Relaxed structures: Im-3m Mo(100) on I4/mmm Na4OI2(001)

2 cells of Mo(100) on 1 of Na4OI2(001), with [011] along [010]; the film is strained by +3.3% and +3.3% in the plane and −2.0% along its normal. The learned potential PET-MAD placed the film on the substrate, for up to three pairs of terminations. DFT then relaxed up to 6 Å on each side of the interface, with the rest of the substrate held and the rest of the film rigid, and the same atoms of each slab alone.

The interface (6 I, 16 Mo, 12 Na and 3 O atoms), relaxed in r2SCAN+rVV10:
37
Lattice="4.6013 0 0 0 4.6013 0 0 0 48" pbc="T T F"
I 2.298 2.3 7.247
Na 0.001 4.6 7.444
O 0.004 0.003 9.679
Na 2.307 0.005 9.67
Na 4.595 2.302 9.674
Na 0 0 11.924
I 2.301 2.301 12.072
I 0 0 15.142
Na 2.301 2.301 15.289
Na 2.301 0 17.545
Na 0 2.301 17.545
O 2.301 2.301 17.545
Na 2.301 2.301 19.801
I 0 0 19.948
I 2.301 2.301 23.018
Na 0 0 23.165
O 0.003 0.005 25.41
Na 2.305 0.005 25.403
Na 0.003 2.307 25.403
Na 0.032 0.037 27.677
I 2.293 2.298 27.767
Mo 3.099 1.094 30.384
Mo 1.101 3.123 30.384
Mo 0.946 0.956 31.742
Mo 3.263 3.27 31.743
Mo 3.258 0.958 33.357
Mo 0.948 3.268 33.357
Mo 0.952 0.961 34.832
Mo 3.25 3.26 34.833
Mo 3.25 0.96 36.425
Mo 0.95 3.26 36.425
Mo 0.952 0.962 37.921
Mo 3.253 3.263 37.921
Mo 3.254 0.961 39.548
Mo 0.953 3.261 39.548
Mo 0.958 0.965 40.821
Mo 3.259 3.265 40.821

The slab of I4/mmm Na4OI2(001) alone (6 I, 12 Na and 3 O atoms), relaxed in r2SCAN+rVV10:
21
Lattice="4.6013 0 0 0 4.6013 0 0 0 34.56" pbc="T T F"
I 2.298 2.3 6.98
Na 0.001 4.6 7.177
O 0.004 0.003 9.411
Na 2.307 0.005 9.403
Na 4.595 2.302 9.407
Na 0 0 11.657
I 2.301 2.301 11.804
I 0 0 14.874
Na 2.301 2.301 15.021
Na 2.301 0 17.277
Na 0 2.301 17.277
O 2.301 2.301 17.277
Na 2.301 2.301 19.533
I 0 0 19.681
I 2.301 2.301 22.75
Na 0 0 22.898
O 0.003 0.002 25.144
Na 2.304 0.001 25.147
Na 0 2.303 25.147
Na 0.002 0 27.381
I 2.302 2.3 27.58

The strained slab of Im-3m Mo(100) alone (16 Mo atoms), relaxed in r2SCAN+rVV10:
16
Lattice="4.6013 0 0 0 4.6013 0 0 0 24" pbc="T T F"
Mo 3.253 0.967 6.815
Mo 0.952 3.267 6.815
Mo 0.949 0.966 8.086
Mo 3.25 3.267 8.086
Mo 3.249 0.966 9.731
Mo 0.948 3.266 9.731
Mo 0.948 0.965 11.184
Mo 3.248 3.266 11.184
Mo 3.248 0.965 12.783
Mo 0.947 3.266 12.783
Mo 0.95 0.968 14.279
Mo 3.25 3.269 14.279
Mo 3.251 0.967 15.906
Mo 0.95 3.267 15.906
Mo 0.956 0.971 17.179
Mo 3.256 3.271 17.179
